Relaxed structures: amorphous Zn54In34Si12 oxide

A learned potential made each cell by melting and quenching, and DFT then relaxed it at 0 K.

A cell of the glass, with its volume free (In14O54Si5Zn23), relaxed in r2SCAN+rVV10:
96
Lattice="10.7525 0 0 0 10.7525 0 0 0 10.7525" pbc="T T T"
In 6.859 4.027 0.062
O 4.703 9.153 0.345
O 7.948 9.744 0.328
O 7.228 1.996 0.371
O 10.687 5.512 0.478
O 10.645 2.714 0.731
In 5.946 7.409 0.696
Zn 1.066 9.351 0.68
O 4.244 6.11 0.921
O 2.625 3.618 1.182
O 7.43 5.844 1.182
O 0.428 0.187 1.358
Zn 9.334 6.554 1.426
Zn 2.687 7.04 1.698
In 1.612 1.825 1.862
Zn 0.8 4.509 1.915
O 5.998 3.695 2.047
In 4.436 9.885 2.276
In 7.013 1.664 2.368
Zn 7.82 9.176 2.444
O 3.263 0.839 2.482
In 4.08 4.484 2.479
O 9.607 8.246 2.52
O 2.442 8.81 2.525
O 6.074 8.361 2.643
Zn 10.227 10.167 2.845
O 1.434 6.114 2.854
In 7.451 4.804 3.093
O 9.539 5.227 3.134
O 8.467 0.139 3.151
O 5.725 0.446 3.354
O 0.911 3.058 3.44
O 8.05 2.856 3.783
O 4.169 6.252 3.772
Zn 10.567 6.959 3.754
Si 2.053 9.202 4.087
O 0.922 10.363 4.09
O 3.904 3.283 4.159
Zn 5.598 7.419 4.403
In 4.034 1.232 4.451
In 9.989 3.636 4.488
Zn 2.451 6.194 4.589
O 7.161 6.158 4.602
O 3.507 9.739 4.616
Zn 8.38 1.091 4.818
Zn 2.198 3.294 5.019
O 1.504 7.931 4.985
O 9.551 7.092 5.447
O 1.324 4.915 5.594
Zn 0.645 0.635 5.792
O 9.854 1.984 5.84
Si 8.297 6.123 5.793
O 2.298 1.582 5.935
O 8.856 4.584 6.081
O 4.916 0.696 6.305
O 5.532 8.204 6.275
Zn 4.131 9.507 6.445
O 7.575 0.538 6.453
Zn 0.049 8.062 6.655
O 10.667 9.924 6.74
O 5.003 4.65 6.882
O 7.489 6.576 7.115
Si 6.196 0.89 7.235
Zn 5.267 6.469 7.212
Zn 9.105 10.535 7.503
In 8.841 2.97 7.588
In 1.078 4.935 7.592
O 6.36 2.483 7.753
Zn 2.711 1.125 7.867
O 2.98 9.967 7.869
Si 5.072 3.567 8.044
Zn 6.527 8.645 8.039
O 10.665 6.653 8.109
O 3.735 2.72 8.34
O 10.735 3.383 8.377
O 3.9 7.12 8.451
O 8.418 8.985 8.508
O 6.102 10.63 8.523
O 8.9 1.236 8.86
In 8.457 6.431 8.906
O 8.351 4.362 9.323
O 2.107 5.016 9.373
O 5.328 4.333 9.493
O 6.542 7.253 9.484
In 3.481 8.857 9.461
O 1.887 1.346 9.701
Zn 3.88 5.729 9.77
Zn 0.792 6.638 9.914
O 10.458 9.781 9.919
Zn 7.276 0.527 9.953
Zn 2.535 3.16 9.972
Si 9.016 9.063 10.041
In 10.635 1.133 10.097
Zn 10.172 4.015 10.164
O 9.322 7.527 10.449
O 1.988 7.922 10.693

A cell of the glass, with its volume free (In16O58Si5Zn24), relaxed in r2SCAN+rVV10:
103
Lattice="10.8144 0 0 0 10.8144 0 0 0 10.8144" pbc="T T T"
O 0.521 0.665 0.034
Zn 6.94 7.283 0.014
Si 9.863 8.385 0.292
O 5.986 8.968 0.284
O 6.502 1.232 0.524
O 2.634 6.697 0.545
Zn 8.248 2.37 0.611
Zn 6.108 4.168 0.566
O 5.244 6.005 0.613
In 2.626 3.414 0.783
O 0.741 4.45 0.801
In 2.433 0.401 1.003
O 9.316 9.838 1.037
Zn 7.233 10.264 0.991
Si 10.417 0.233 1.31
O 10.165 7.244 1.378
Zn 4.486 9.118 1.505
O 4.603 3.277 1.593
O 7.67 4.015 1.666
O 9.563 1.491 1.906
In 1.072 6.193 2.088
Zn 5.468 1.441 2.152
O 7.383 7.265 2.184
O 0.764 10.38 2.227
O 4.064 0.115 2.31
O 1.777 2.25 2.307
Zn 5.602 6.546 2.483
Zn 8.881 6.138 2.583
O 6.975 10.383 2.889
In 10.654 3.003 2.963
O 10.332 5.046 3.11
O 4.78 8.249 3.245
O 2.708 5.253 3.342
O 1.578 7.817 3.286
In 4.245 3.755 3.546
Zn 7.276 3.845 3.517
O 5.996 2.321 3.92
O 5.787 5.201 3.855
Zn 7.647 1.022 3.978
Zn 3.243 7.307 3.984
In 7.278 8.538 3.977
Zn 4.108 10.297 4.101
In 0.774 9.511 4.15
O 8.726 2.781 4.343
O 8.882 7.145 4.54
O 10.676 0.543 4.74
O 0.654 3.314 4.941
O 2.443 10.38 5.078
O 3.372 2.901 5.217
In 1.671 1.531 5.337
O 7.867 10.16 5.293
In 2.074 4.867 5.364
O 4.868 0.365 5.604
Zn 5.44 6.072 5.627
O 3.468 6.569 5.749
Si 9.897 7.173 5.806
O 6.304 7.838 5.846
O 0.052 8.472 5.794
In 9.679 3.878 5.944
O 10.807 5.788 6.017
In 5.417 2.371 6.134
In 9.275 0.503 6.257
O 5.412 4.411 6.615
In 6.212 10.117 6.676
O 7.218 1.393 6.947
Zn 3.371 0.118 7.169
O 9.905 2.234 7.289
O 9.186 7.355 7.298
O 2.154 4.49 7.361
O 8.285 4.456 7.388
Zn 3.464 7.639 7.35
O 1.807 1.223 7.496
Zn 7.231 7.62 7.589
O 4.277 9.369 7.668
Zn 0.079 8.661 7.933
O 4.523 1.747 8.004
Zn 1.147 5.91 8.007
O 9.971 10.301 7.957
O 1.71 7.716 8.195
Zn 6.167 4.831 8.259
O 6.849 9.355 8.44
In 8.08 2.623 8.496
In 2.853 2.939 8.48
Zn 8.893 5.844 8.693
In 0.081 1.195 8.89
O 7.03 6.323 9.064
O 4.223 7.07 9.219
Zn 8.426 10.043 9.233
O 10.67 5.61 9.382
O 0.923 3.088 9.485
Zn 4.93 9.076 9.47
O 6.356 3.394 9.583
O 8.773 1.064 9.77
Zn 5.232 1.747 9.889
O 3.486 4.574 10.003
O 8.598 8.142 10.144
Zn 2.076 8.207 10.131
O 9.252 3.647 10.217
Si 10.766 4.194 10.195
O 0.267 8.786 10.156
O 3.283 1.79 10.405
Si 3.874 6.093 10.465
O 3.289 9.546 10.796

A cell of the glass, with its volume free (In14O56Si6Zn23), relaxed in r2SCAN+rVV10:
99
Lattice="10.8973 0 0 0 10.8973 0 0 0 10.8973" pbc="T T T"
Zn 7.259 0.938 0.04
O 0.719 10.709 0.034
Zn 7.983 8.011 0.056
O 4.703 7.649 0.306
In 2.741 6.77 0.545
O 7.12 6.44 0.643
O 3.165 10.866 0.747
Zn 7.849 4.466 0.862
O 5.94 10.606 0.947
Si 1.761 10.134 1.159
O 7.633 2.334 1.337
Zn 10.843 7.622 1.308
O 1.755 8.544 1.275
O 0.256 2.4 1.608
O 1.023 6.074 1.697
In 2.412 1.782 1.832
O 4.463 2.556 1.832
O 7.881 9.379 2.068
In 5.723 6.845 2.19
Zn 9.233 2.262 2.4
O 3.719 6.115 2.44
Si 6.366 10.026 2.393
In 0.333 4.331 2.512
O 9.136 4.287 2.624
O 1.474 10.843 2.626
Zn 6.225 2.335 2.653
O 6.132 4.769 2.664
O 10.167 8.517 2.949
Zn 4.174 4.251 2.975
O 2.282 3.385 3.101
O 5.603 8.775 3.155
O 7.859 7.088 3.348
Si 8.6 8.524 3.311
O 6.413 0.415 3.37
Zn 2.109 6.543 3.438
Zn 0.575 9.686 3.899
In 7.718 4.994 4.035
O 9.368 1.373 4.078
O 1.007 5.14 4.408
O 1.609 8.148 4.429
O 6.83 2.864 4.585
O 8.219 9.321 4.716
In 7.651 0.689 4.993
O 4.3 3.521 5.006
Zn 2.303 3.673 5.079
Zn 6.405 8.167 5.058
Zn 10.726 1.597 5.317
O 3.339 6.573 5.404
O 6.4 6.234 5.473
O 0.091 10.543 5.616
Si 5.61 2.774 5.695
O 8.959 4.88 5.67
Si 2.16 7.59 5.844
O 5.637 1.196 6.099
O 0.825 2.91 6.212
In 0.01 5.054 6.199
In 4.707 5.459 6.482
Zn 9.404 9.464 6.537
O 2.744 8.86 6.705
O 0.989 6.908 6.759
O 6.04 8.981 6.817
Zn 7.956 5.918 6.856
O 8.209 0.171 6.962
O 5.852 3.722 7.011
O 9.053 7.667 7.229
In 1.373 10.295 7.231
O 2.819 4.436 7.334
Zn 4.325 8.518 7.757
In 6.08 10.879 7.801
O 2.488 0.877 7.936
Zn 7.343 8.084 8.115
In 1.928 2.817 8.224
O 8.741 3.229 8.245
O 4.421 6.674 8.188
O 10.52 5.189 8.287
O 10.705 9.501 8.255
Zn 8.641 1.305 8.46
O 7.165 6.153 8.537
Zn 6.864 3.457 8.638
In 10.715 7.339 8.639
Zn 2.652 5.82 8.661
O 4.46 10.07 8.952
O 6.564 1.478 9.148
Si 9.876 3.97 9.182
O 0.152 2.796 9.279
O 1.636 7.053 9.637
Zn 3.205 0.438 9.732
O 7.122 9.186 9.662
In 5.64 6.14 9.929
Zn 10.044 9.896 10.068
O 9.11 0.669 10.208
O 2.827 2.317 10.218
O 6.293 4.107 10.337
O 3.681 5.166 10.381
Zn 5.305 9.338 10.545
O 9.42 4.411 10.629
O 9.862 8.025 10.589
Zn 10.716 1.634 10.823
In 4.503 3.302 10.8

A cell of the glass, with its volume free (In14O54Si5Zn23), relaxed in r2SCAN+rVV10:
96
Lattice="10.7362 0 0 0 10.7362 0 0 0 10.7362" pbc="T T T"
Si 10.487 6.349 0.536
O 1.302 10.279 0.512
O 8.875 6.472 0.595
In 10.257 1.016 0.726
O 8.895 10.207 0.651
Zn 2.683 1.113 0.841
O 0.029 4.827 1.097
O 4.471 3.054 1.244
Zn 4.538 9.588 1.447
In 1.913 3.928 1.62
O 0.494 7.376 1.602
O 1.144 1.96 1.745
In 8.673 4.329 1.733
Zn 7.327 7.305 1.672
O 6.259 10.575 1.673
O 3.247 5.483 1.758
Zn 5.374 1.542 2.017
O 9.04 2.28 2.03
O 6.753 5.492 2.111
Zn 4.962 4.727 2.243
O 3.538 0.345 2.416
Zn 2.262 6.885 2.449
Zn 1.858 9.764 2.379
Zn 8.145 10.299 2.383
O 3.42 8.431 2.575
O 8.19 8.363 2.935
In 10.14 7.713 3.422
O 0.297 9.675 3.395
O 6.451 2.25 3.521
O 9.11 5.591 3.493
Zn 0.697 1.918 3.68
Zn 8.334 1.939 3.846
O 1.564 3.724 3.765
Zn 7.032 5.686 4.13
O 8.361 0.036 4.228
O 5.339 4.522 4.243
O 1.213 6.654 4.181
Zn 4.359 8.151 4.245
Zn 3.451 0.399 4.449
O 4.055 2.265 4.629
Si 5.522 2.969 4.647
In 10.642 4.704 4.606
O 6.119 7.458 4.649
O 9.858 2.732 4.759
In 7.616 8.895 4.934
Zn 10.222 10.318 4.985
O 1.707 1.01 5.1
O 9.6 8.305 5.414
O 4.123 9.658 5.514
Si 1.967 6.462 5.643
O 3.538 6.874 5.602
In 2.508 3.104 5.827
O 6.179 2.619 6.113
O 1.639 4.977 6.133
O 7.045 5.384 6.17
O 9.719 5.547 6.33
Zn 5.659 6.704 6.481
O 10.043 0.445 6.673
Zn 9.948 2.403 6.696
O 1.322 7.517 6.73
O 7.412 9.361 6.897
Zn 1.241 0.567 7.011
Zn 5.65 9.941 6.951
Si 8.347 5.065 7.082
In 3.128 8.54 7.19
O 1.088 2.524 7.31
In 9.972 7.433 7.315
Si 5.249 2.387 7.443
O 3.926 3.332 7.404
O 4.816 0.808 7.533
O 8.576 3.516 7.53
O 5.09 8.057 7.712
Zn 8.817 10.311 7.868
O 2.169 10.124 8.169
O 8.326 6.155 8.309
O 10.027 8.979 8.625
O 5.981 2.837 8.832
O 7.596 0.536 8.999
Zn 3.75 0.237 9.089
Zn 1.273 2.757 9.21
In 8.12 2.497 9.341
O 2.814 7.743 9.314
Zn 2.242 6.01 9.643
O 10.215 2.081 9.693
O 5.082 5.648 9.724
Zn 4.792 7.704 9.686
In 1.041 8.929 9.711
O 0.378 6.718 9.818
O 3.003 1.812 9.854
In 4.319 3.658 9.916
In 7.143 5.873 10.002
O 2.244 4.238 10.111
O 4.749 9.766 10.228
In 6.969 9.967 10.449
O 7.74 3.998 10.647
O 6.583 7.87 10.687

A cell of the glass, with its volume free (In16O58Si5Zn24), relaxed in r2SCAN+rVV10:
103
Lattice="10.9975 0 0 0 10.9975 0 0 0 10.9975" pbc="T T T"
In 5.947 2.493 0.09
O 8.54 5.89 0.084
O 9.945 0.176 0.342
In 5.367 8.585 0.264
Zn 1.543 3.099 0.404
O 4.897 4.366 0.435
O 1.752 1.176 0.508
Zn 3.599 0.411 0.641
O 10.53 3.523 0.666
O 1.998 5.054 0.699
O 4.229 6.794 0.736
O 7.5 8.304 0.953
In 9.179 2.003 1.208
O 7.482 3.155 1.338
O 4.983 1.412 1.586
Si 4.949 5.542 1.59
Zn 7.953 4.977 1.715
Zn 2.395 6.482 1.816
O 10.967 6.747 1.779
Zn 1.448 9.071 1.753
O 7.868 0.192 1.86
O 6.388 6.023 2.145
O 5.44 9.365 2.228
O 2.703 10.461 2.315
In 0.215 4.705 2.363
Zn 9.54 10.535 2.448
O 1.742 3.141 2.578
In 1.528 1.105 2.699
In 6.099 0.315 2.901
Zn 6.749 7.96 2.881
O 10.874 9.385 2.904
O 10.382 1.315 2.967
O 4.069 5.304 2.969
O 9.241 4.611 3.107
O 2.441 7.849 3.051
Zn 10.039 7.517 3.302
In 3.849 9.35 3.734
Zn 2.811 3.994 3.916
O 8.277 7.705 3.958
O 1.2 5.208 4.244
O 4.755 0.143 4.441
Zn 4.873 6.196 4.62
O 5.455 8.063 4.557
Zn 0.765 9.552 4.581
In 8.208 4.19 4.796
Zn 1.82 7.039 4.791
O 1.634 0.921 4.85
In 10.57 1.425 5.097
O 8.557 2.181 5.055
O 10.976 7.67 5.088
O 7.438 10.89 5.171
O 2.502 9.29 5.412
Zn 4.099 1.605 5.47
O 6.441 5.231 5.469
O 3.761 3.584 5.555
Zn 7.865 6.807 5.604
Zn 6.439 9.348 5.671
Zn 10.955 5.01 5.751
O 6.123 2.165 5.94
O 3.402 6.571 5.915
Si 7.492 1.296 5.952
O 9.137 5.424 6.138
O 10.708 10.472 6.066
O 0.072 3.053 6.233
In 9.979 8.587 6.692
Zn 2.866 4.886 6.759
Zn 3.623 8.301 6.794
O 7.952 8.326 6.852
In 1.804 10.899 6.865
In 5.666 3.937 6.963
O 3.567 1.102 7.297
O 5.33 9.217 7.283
O 1.074 5.321 7.378
O 8.097 1.264 7.491
O 0.44 7.96 7.956
O 2.825 9.554 8.093
In 0.382 2.779 8.216
O 4.109 4.384 8.251
Zn 6.777 8.464 8.377
O 0.765 0.763 8.533
Si 0.924 6.52 8.482
O 6.805 3.363 8.631
Zn 3.409 2.455 8.68
In 4.6 10.672 8.707
Si 8.027 2.314 8.771
O 9.443 3.144 8.952
O 2.445 6.799 9.107
O 1.926 3.438 9.458
O 10.948 6.027 9.673
Zn 2.329 8.711 9.716
O 6.521 7.172 9.817
O 6.421 9.913 9.76
O 4.561 1.471 9.866
O 9.032 8.317 9.978
In 3.332 5.162 10.087
O 7.76 1.47 10.15
Zn 9.763 4.628 10.221
Zn 0.62 0.043 10.345
O 3.804 9.728 10.57
Si 7.911 7.326 10.677
In 8.156 10.319 10.773
O 0.891 9.059 10.917
Zn 10.669 7.51 10.967

A cell of the glass, with its volume free (In14O54Si5Zn23), relaxed in r2SCAN+rVV10:
96
Lattice="10.6301 0 0 0 10.6301 0 0 0 10.6301" pbc="T T T"
In 3.929 6.481 0.208
O 1.702 9.528 0.197
O 9.084 0.432 0.49
O 3.347 2.516 0.469
In 6.69 4.17 0.453
O 6.05 1.906 0.577
Si 4.476 1.379 0.694
Zn 9.836 2.354 0.7
O 4.774 8.422 0.876
O 4.855 4.87 1.036
Zn 1.389 5.19 1.152
O 10.176 8.224 1.177
Zn 7.644 1.01 1.681
In 9.038 6.591 1.714
In 0.046 10.127 1.715
Zn 6.45 8.828 1.759
In 3.07 9.084 1.834
O 0.671 1.5 1.876
O 2.664 6.927 1.889
O 3.953 0.746 2.163
O 7.481 5.143 2.188
Zn 2.366 2.18 2.408
O 8.748 2.492 2.375
O 10.515 5.349 2.358
O 2.431 4.105 2.67
Zn 4.392 4.234 2.847
O 7.704 7.851 2.912
O 6.693 10.474 2.885
O 1.591 9.457 3.253
Zn 7.44 3.423 3.391
O 5.636 2.875 3.451
O 4.392 8.61 3.568
O 9.697 10.519 3.565
Zn 5.298 1.032 3.679
In 10.264 1.893 3.77
In 6.612 6.324 3.844
Zn 3.317 6.893 3.752
In 1.112 5.088 3.955
O 4.748 5.702 4.093
In 8.096 9.5 4.277
O 1.686 1.694 4.493
Zn 0.62 8.364 4.624
Zn 2.37 10.603 4.612
O 8.247 5.844 4.928
O 1.699 6.785 4.856
O 8.436 2.57 5.056
O 0.182 3.672 5.069
Si 4.803 9.035 5.061
O 4.392 0.017 5.252
O 6.352 8.681 5.345
O 9.567 8.509 5.637
Zn 9.142 4.359 5.672
O 7.766 0.195 6.005
O 3.903 8.119 6.095
O 1.637 9.56 6.177
Si 8.564 1.562 6.349
O 3.517 2.877 6.326
O 10.159 1.148 6.539
In 1.361 2.513 6.466
Zn 8.675 6.965 6.479
O 5.643 4.665 6.82
Zn 10.397 9.813 6.998
Si 2.722 8.692 7.085
Zn 7.122 9.413 7.149
Zn 4.002 0.985 7.239
Si 4.52 3.615 7.383
O 8.986 5.181 7.43
O 8.01 2.378 7.623
O 7.239 7.571 7.686
Zn 7.304 4.201 7.799
O 1 4.109 7.902
Zn 5.616 6.341 7.862
O 1.834 7.617 7.886
O 3.556 9.791 7.987
O 5.216 2.319 8.142
Zn 2.143 5.755 8.114
O 2.133 1.462 8.262
O 3.639 4.479 8.49
O 10.001 9.091 8.726
O 6.856 10.431 8.785
O 4.499 7.345 8.999
Zn 6.909 1.726 9.172
In 9.865 4.433 9.185
O 6.705 5.32 9.325
In 2.241 3.17 9.493
Zn 7.83 6.949 9.469
Zn 2.41 10.618 9.467
In 5.375 9.142 9.59
Zn 8.55 9.751 9.831
In 0.543 7.822 9.964
O 8.319 3.18 10.135
O 1.871 6.102 10.097
O 4.28 0.224 10.219
O 9.519 6.268 10.164
O 0.549 3.616 10.617
O 7.274 8.445 10.599
